Relaxed structures: Pm-3m VTc(110) on P63/mmc WSe2(0001)

4 cells of VTc(110) on 5 of WSe2(0001), with [001] along [1-100]; the film is strained by −2.9% and −4.9% in the plane and +3.1% along its normal. The learned potential PET-MAD placed the film on the substrate, for up to three pairs of terminations. DFT then relaxed up to 6 Å on each side of the interface, with the rest of the substrate held and the rest of the film rigid, and the same atoms of each slab alone.

The interface (40 Se, 24 Tc, 24 V and 20 W atoms), relaxed in r2SCAN+rVV10:
108
Lattice="0 5.7146 0 -8.2483 -2.8573 0 0 0 50.4" pbc="T T F"
Se -6.592 -1.912 7.005
Se -8.242 0.946 7.005
Se -4.942 0.946 7.005
Se -1.643 0.946 7.005
Se -3.293 3.803 7.005
W -8.245 -0.959 8.668
W -4.945 -0.959 8.668
W -6.595 1.898 8.668
W -3.296 1.898 8.668
W -1.646 4.755 8.668
Se -6.595 -1.912 10.329
Se -8.245 0.945 10.329
Se -4.945 0.945 10.329
Se -1.646 0.945 10.329
Se -3.296 3.802 10.329
Se -4.949 -0.952 13.645
Se -6.599 1.905 13.645
Se -3.299 1.905 13.645
Se 0 1.905 13.645
Se -1.65 4.762 13.645
W -6.599 -1.905 15.311
W -4.949 0.952 15.311
W -1.65 0.952 15.311
W -3.299 3.81 15.311
W 0 3.81 15.311
Se -4.949 -0.952 16.977
Se -6.599 1.905 16.977
Se -3.299 1.905 16.977
Se 0 1.905 16.977
Se -1.65 4.762 16.977
Se -6.599 -1.905 20.186
Se -4.949 0.952 20.186
Se -1.65 0.952 20.186
Se -3.299 3.81 20.186
Se 0 3.81 20.186
W -4.949 -0.952 21.853
W -6.599 1.905 21.853
W -3.299 1.905 21.853
W 0 1.905 21.853
W -1.65 4.762 21.853
Se -6.599 -1.905 23.519
Se -4.949 0.952 23.519
Se -1.65 0.952 23.519
Se -3.299 3.81 23.519
Se 0 3.81 23.519
Se -4.966 -0.881 26.777
Se -6.612 1.935 26.816
Se -3.326 1.946 26.775
Se -0.013 1.976 26.777
Se -1.652 4.802 26.772
W -6.613 -1.846 28.421
W -1.661 1.004 28.411
W -3.317 3.867 28.412
W -4.941 1.002 28.486
W -0.036 3.861 28.484
Se -6.614 1.999 30.126
Se -3.25 1.995 30.133
Se -1.728 4.852 30.136
Se -4.976 -0.936 30.16
Se -0.006 1.92 30.155
Tc -2.476 -0.513 32.588
V -0.419 0.998 32.581
Tc -6.62 2.333 32.586
Tc -2.519 2.341 32.585
V -4.568 3.856 32.583
Tc -6.622 -0.498 32.678
V -4.555 0.95 32.669
V -0.445 3.807 32.673
Tc -4.544 -0.468 34.739
Tc -4.563 2.388 34.741
Tc -0.45 2.388 34.74
Tc -0.433 5.246 34.74
V -6.621 -1.89 34.763
V -6.623 0.966 34.791
V -2.489 0.963 34.767
V -2.507 3.82 34.769
Tc -6.622 -0.47 36.927
Tc -2.499 -0.47 36.929
V -0.436 0.96 36.947
Tc -6.622 2.387 36.934
Tc -2.498 2.387 36.929
V -4.561 3.817 36.947
V -4.558 0.96 36.95
V -0.438 3.817 36.95
V -6.623 -1.896 39.113
Tc -4.561 -0.468 39.121
V -6.623 0.961 39.113
V -2.499 0.961 39.113
Tc -4.561 2.389 39.121
Tc -0.437 2.389 39.121
V -2.499 3.818 39.113
Tc -0.437 5.247 39.121
Tc -6.624 -0.469 41.278
Tc -2.5 -0.469 41.278
V -4.562 0.961 41.273
V -0.438 0.961 41.273
Tc -6.624 2.388 41.278
Tc -2.5 2.388 41.278
V -4.562 3.818 41.273
V -0.438 3.818 41.273
V -6.623 -1.904 43.423
Tc -4.562 -0.474 43.37
V -6.623 0.953 43.423
V -2.499 0.953 43.423
Tc -4.562 2.384 43.37
Tc -0.438 2.384 43.37
V -2.499 3.811 43.423
Tc -0.438 5.241 43.37

The strained slab of Pm-3m VTc(110) alone (24 Tc and 24 V atoms), relaxed in r2SCAN+rVV10:
48
Lattice="0 5.7146 0 -8.2483 -2.8573 0 0 0 24" pbc="T T F"
Tc -6.624 -0.457 6.605
Tc -2.5 -0.457 6.605
V -4.562 0.971 6.573
V -0.439 0.971 6.573
Tc -6.624 2.4 6.605
Tc -2.5 2.4 6.605
V -4.563 3.828 6.573
V -0.439 3.828 6.573
V -6.624 -1.884 8.711
Tc -4.562 -0.456 8.717
V -6.624 0.974 8.711
V -2.5 0.973 8.711
Tc -4.562 2.402 8.717
Tc -0.438 2.401 8.717
V -2.5 3.83 8.711
Tc -0.438 5.259 8.717
Tc -6.624 -0.455 10.896
Tc -2.5 -0.455 10.896
V -4.562 0.973 10.905
V -0.438 0.973 10.905
Tc -6.624 2.402 10.896
Tc -2.5 2.402 10.896
V -4.562 3.83 10.905
V -0.438 3.83 10.905
V -6.624 -1.884 13.077
Tc -4.562 -0.455 13.085
V -6.624 0.974 13.077
V -2.5 0.974 13.077
Tc -4.562 2.402 13.085
Tc -0.438 2.402 13.085
V -2.5 3.831 13.077
Tc -0.438 5.259 13.085
Tc -6.625 -0.457 15.241
Tc -2.501 -0.457 15.241
V -4.563 0.974 15.236
V -0.439 0.974 15.236
Tc -6.625 2.401 15.241
Tc -2.501 2.401 15.241
V -4.563 3.831 15.236
V -0.439 3.831 15.236
Tc -4.563 -0.461 17.334
Tc -4.563 2.396 17.334
Tc -0.439 2.396 17.334
Tc -0.439 5.254 17.334
V -6.625 -1.891 17.386
V -6.625 0.966 17.386
V -2.501 0.966 17.386
V -2.501 3.823 17.386
